Relaxed surfaces of TlPt3As (P4/nmm)

Miller indices refer to the conventional cell with roughly a = 5.7 Å, c = 5.9 Å. A slab's termination, or an adsorbate's site, needn't be the most stable one. Unless it was free, the lattice is the bulk crystal's, which may come from another functional.

A (101) slab (8 As, 24 Pt and 8 Tl atoms), relaxed in r2SCAN with the first 18 atoms held:
40
Lattice="8.162 0 0 0 11.1975 0 0 0 22.5478" pbc="T T F"
As 3.23 2.799 10.245
As 3.23 8.398 10.245
As 7.333 0 10.266
Pt 1.201 1.4 10.255
Pt 1.201 4.199 10.255
As 7.333 5.599 10.266
Pt 1.201 6.998 10.255
Pt 1.201 9.798 10.255
Tl 4.321 0 11.274
Tl 4.321 5.599 11.274
Pt 5.004 2.799 11.917
Pt 5.004 8.398 11.917
Pt 7.442 1.4 12.292
Pt 7.442 4.199 12.292
Pt 7.442 6.998 12.292
Pt 7.442 9.798 12.292
Pt 1.719 0 12.668
Pt 1.719 5.599 12.668
Tl 0.842 0 7.221
Pt 0.924 2.703 7.984
Pt 0.924 8.494 7.984
Tl 6.231 2.841 8.189
Tl 6.231 8.357 8.189
Pt 3.313 1.365 8.301
Pt 3.192 4.246 8.331
Pt 3.192 6.952 8.331
Pt 3.313 9.832 8.301
Pt 5.516 0 8.784
Pt 5.442 5.599 8.806
Tl 2.21 2.803 13.315
Tl 2.21 8.395 13.315
Pt 5.207 1.287 14.06
Pt 5.356 4.281 14.097
Pt 5.356 6.916 14.097
Pt 5.207 9.91 14.06
As 7.179 2.647 14.414
As 7.179 8.551 14.414
As 3.4 5.599 14.637
As 3.24 0 14.668
Tl 8.049 5.599 15.281

A (101) slab (8 As, 24 Pt and 8 Tl atoms), relaxed in r2SCAN with the first 23 atoms held:
40
Lattice="8.162 0 0 0 11.1975 0 0 0 22.5478" pbc="T T F"
Tl 0.842 0 5.971
Pt 0.924 2.703 6.734
Pt 0.924 8.494 6.734
Tl 6.231 2.841 6.939
Tl 6.231 8.357 6.939
Pt 3.313 1.365 7.051
Pt 3.192 4.246 7.081
Pt 3.192 6.952 7.081
Pt 3.313 9.832 7.051
Pt 5.516 0 7.534
Pt 5.442 5.599 7.556
As 7.333 0 9.016
Pt 1.201 1.4 9.005
As 3.23 2.799 8.995
Pt 1.201 4.199 9.005
As 7.333 5.599 9.016
Pt 1.201 6.998 9.005
As 3.23 8.398 8.995
Pt 1.201 9.798 9.005
Tl 4.321 0 10.024
Tl 4.321 5.599 10.024
Pt 5.004 2.799 10.667
Pt 5.004 8.398 10.667
Pt 7.514 1.424 11.046
Pt 7.521 4.155 11.04
Pt 7.521 7.042 11.04
Pt 7.514 9.773 11.046
Pt 1.827 0 11.318
Pt 1.859 5.599 11.368
Tl 2.269 2.799 12.081
Tl 2.269 8.399 12.081
Pt 5.29 1.288 12.799
Pt 5.434 4.277 12.835
Pt 5.434 6.92 12.835
Pt 5.29 9.909 12.799
As 7.256 2.645 13.18
As 7.256 8.552 13.18
As 3.313 0 13.373
As 3.484 5.599 13.377
Tl -0.001 5.599 13.97

A (101) slab (8 As, 24 Pt and 8 Tl atoms), relaxed in r2SCAN with the first 21 atoms held:
40
Lattice="8.162 0 0 0 11.1975 0 0 0 22.5478" pbc="T T F"
Tl 8.049 5.599 6.017
As 3.24 0 6.63
As 3.4 5.599 6.661
As 7.179 2.647 6.883
As 7.179 8.551 6.883
Pt 5.207 1.287 7.237
Pt 5.356 4.281 7.2
Pt 5.356 6.916 7.2
Pt 5.207 9.91 7.237
Tl 2.21 2.803 7.983
Tl 2.21 8.395 7.983
Pt 1.719 0 8.63
Pt 1.719 5.599 8.63
Pt 7.442 1.4 9.005
Pt 7.442 4.199 9.005
Pt 7.442 6.998 9.005
Pt 7.442 9.798 9.005
Pt 5.004 2.799 9.381
Pt 5.004 8.398 9.381
Tl 4.321 0 10.024
Tl 4.321 5.599 10.024
Pt 1.265 1.519 10.845
Pt 1.265 9.678 10.845
Pt 1.209 4.212 11.007
Pt 1.209 6.985 11.007
As 7.502 0 11.065
As 3.413 2.701 11.131
As 7.394 5.599 11.08
As 3.413 8.497 11.131
Pt 5.674 0 12.548
Pt 5.482 5.599 12.499
Pt 3.207 4.26 12.918
Pt 3.207 6.937 12.918
Pt 3.472 1.357 13.095
Tl 6.336 2.831 13.114
Tl 6.336 8.367 13.114
Pt 3.472 9.84 13.095
Pt 1.024 2.656 13.231
Pt 1.024 8.541 13.231
Tl 0.967 0 14.012
